Relaxed surfaces of SmOs2B2 (Fddd)

Miller indices refer to the conventional cell with roughly a = 6.6 Å, b = 9.1 Å, c = 9.9 Å. A slab's termination, or an adsorbate's site, needn't be the most stable one. Unless it was free, the lattice is the bulk crystal's, which may come from another functional.

A (111) slab with N added as an adsorbate (B8NOs8Sm4), relaxed in RPBE with the first 11 atoms held:
21
Lattice="5.6553 0 0 -1.9808 5.6792 0 0 0 23.7691" pbc="T T F"
Sm 2.92 2.284 6.618
B 1.489 4.578 6.952
Os 0.07 3.102 7.131
B 0.71 1.393 8.051
Os 3.009 5.397 8.071
Os 0.175 5.572 8.27
B -1.319 3.895 8.56
Os 4.785 2.059 9.512
B 3.576 0.312 9.739
Sm 1.981 3.168 10.081
Sm -0.847 5.263 11.188
B -0.387 2.359 11.542
Os 3.949 0.65 11.797
B 2.491 4.545 12.727
Os 1.085 2.894 12.973
Os 3.899 3.077 13.1
B 2.531 1.38 13.246
B -0.297 3.834 14.249
Os 1.146 5.324 14.318
Sm 0.335 0.619 14.726
N 3.914 0.079 15.803

A (111) slab with N added as an adsorbate (B8NOs8Sm4), relaxed in RPBE with the first 11 atoms held:
21
Lattice="5.6553 0 0 -1.9808 5.6792 0 0 0 23.7691" pbc="T T F"
Sm 2.92 2.284 6.618
B 1.489 4.578 6.952
Os 0.07 3.102 7.131
B 0.71 1.393 8.051
Os 3.009 5.397 8.071
Os 0.175 5.572 8.27
B -1.319 3.895 8.56
Os 4.785 2.059 9.512
B 3.576 0.312 9.739
Sm 1.981 3.168 10.081
Sm -0.847 5.263 11.188
B -0.463 2.415 11.571
Os 3.957 0.667 11.745
B 2.462 4.573 12.767
Os 0.97 2.92 13.035
B 2.395 1.383 13.171
Os 3.787 3.032 13.157
Os 1.036 5.396 14.171
B -0.48 3.712 14.523
Sm 0.123 0.548 14.667
N -0.198 4.685 15.526
